Relaxed structures from a DFT study of the reaction H2(g) → H* + H* (dissociative adsorption) at the two atoms of one dimer (bare As and bare As) on clean GaAs(001)-c(4×4)β

They can include metastable forms and reference structures, such as a clean host or a free molecule. Learned potentials proposed many of the starting structures, and made any amorphous part.

A slab (As38Ga24H14), relaxed in r2SCAN+rVV10 with the first 28 atoms held:
76
Lattice="11.2954 0 0 0 11.2954 0 0 0 27.5" pbc="T T F"
H 0.589 0.589 6
H 6.237 0.589 6
H 2.235 2.235 6
H 7.882 2.235 6
H 5.058 5.058 6
H 10.706 5.058 6
H 0.589 6.237 6
H 6.237 6.237 6
H 2.235 7.882 6
H 7.882 7.882 6
H 5.058 10.706 6
H 10.706 10.706 6
As 1.412 1.412 6.994
As 7.06 1.412 6.994
As 4.236 4.236 6.994
As 9.883 4.236 6.994
As 1.412 7.06 6.994
As 7.06 7.06 6.994
As 4.236 9.883 6.994
As 9.883 9.883 6.994
Ga 2.824 0 8.406
Ga 8.472 0 8.406
Ga 0 2.824 8.406
Ga 5.648 2.824 8.406
Ga 2.824 5.648 8.406
Ga 8.472 5.648 8.406
Ga 0 8.472 8.406
Ga 5.648 8.472 8.406
As 9.88 1.427 9.82
As 4.218 1.473 9.82
As 1.473 4.219 9.819
As 7.09 4.201 9.814
As 4.201 7.091 9.814
As 9.893 7.109 9.817
As 1.427 9.88 9.82
As 7.109 9.894 9.816
Ga 5.683 0.06 11.181
Ga 5.609 5.61 11.176
Ga 0.06 5.683 11.181
Ga 8.623 8.624 11.247
Ga 0.044 0.045 11.252
Ga 2.891 2.892 11.312
Ga 8.548 2.873 11.252
Ga 2.873 8.548 11.252
As 7.103 7.104 12.391
As 10.018 4.235 12.597
As 4.236 10.018 12.598
As 1.457 1.459 12.665
As 7.104 1.454 12.652
As 1.454 7.104 12.652
As 4.269 4.269 12.801
As 9.983 9.984 12.805
Ga 8.513 5.708 13.739
Ga 5.708 8.513 13.741
Ga 2.862 0.073 14.133
Ga 0.072 2.863 14.135
Ga 8.618 0.262 14.174
Ga 5.603 2.669 14.169
Ga 2.668 5.603 14.17
Ga 0.26 8.619 14.173
As 7.174 4.408 15.276
As 9.804 7.058 15.276
As 4.406 7.176 15.279
As 7.057 9.805 15.279
As 4.2 1.387 15.722
As 10.017 1.558 15.717
As 1.387 4.201 15.723
As 1.558 10.018 15.715
As 6.196 6.195 16.722
As 8.015 8.013 16.735
As 8.911 3.495 16.796
As 10.743 5.324 16.788
As 3.49 8.911 16.798
As 5.321 10.745 16.788
H 6.086 8.753 19.602
H 5.704 8.237 19.975

A slab (As38Ga24H14), relaxed in r2SCAN+rVV10 with the first 28 atoms held:
76
Lattice="11.2954 0 0 0 11.2954 0 0 0 27.5" pbc="T T F"
H 0.589 0.589 6
H 6.237 0.589 6
H 2.235 2.235 6
H 7.882 2.235 6
H 5.058 5.058 6
H 10.706 5.058 6
H 0.589 6.237 6
H 6.237 6.237 6
H 2.235 7.882 6
H 7.882 7.882 6
H 5.058 10.706 6
H 10.706 10.706 6
As 1.412 1.412 6.994
As 7.06 1.412 6.994
As 4.236 4.236 6.994
As 9.883 4.236 6.994
As 1.412 7.06 6.994
As 7.06 7.06 6.994
As 4.236 9.883 6.994
As 9.883 9.883 6.994
Ga 2.824 0 8.406
Ga 8.472 0 8.406
Ga 0 2.824 8.406
Ga 5.648 2.824 8.406
Ga 2.824 5.648 8.406
Ga 8.472 5.648 8.406
Ga 0 8.472 8.406
Ga 5.648 8.472 8.406
As 9.88 1.427 9.82
As 4.218 1.473 9.819
As 1.474 4.217 9.82
As 7.09 4.201 9.814
As 4.202 7.09 9.814
As 9.894 7.109 9.817
As 1.428 9.879 9.82
As 7.109 9.893 9.817
Ga 5.683 0.06 11.181
Ga 5.61 5.609 11.177
Ga 0.061 5.682 11.181
Ga 8.624 8.623 11.247
Ga 0.045 0.045 11.251
Ga 2.893 2.891 11.314
Ga 8.548 2.873 11.252
Ga 2.874 8.547 11.253
As 7.105 7.104 12.391
As 10.019 4.235 12.598
As 4.236 10.018 12.599
As 1.458 1.457 12.666
As 7.102 1.456 12.652
As 1.456 7.101 12.652
As 4.27 4.268 12.802
As 9.985 9.984 12.805
Ga 8.514 5.708 13.74
Ga 5.71 8.514 13.741
Ga 2.861 0.07 14.137
Ga 0.071 2.86 14.135
Ga 8.618 0.263 14.171
Ga 5.603 2.668 14.172
Ga 2.669 5.601 14.172
Ga 0.264 8.618 14.171
As 7.174 4.409 15.279
As 9.809 7.056 15.276
As 4.411 7.173 15.279
As 7.059 9.807 15.278
As 4.2 1.384 15.724
As 10.017 1.556 15.719
As 1.384 4.198 15.722
As 1.557 10.014 15.72
As 6.206 6.205 16.723
As 8.024 8.021 16.733
As 8.912 3.494 16.795
As 10.744 5.324 16.791
As 3.494 8.906 16.799
As 5.322 10.74 16.788
H 5.746 7.943 19.977
H 6.335 8.393 20.014
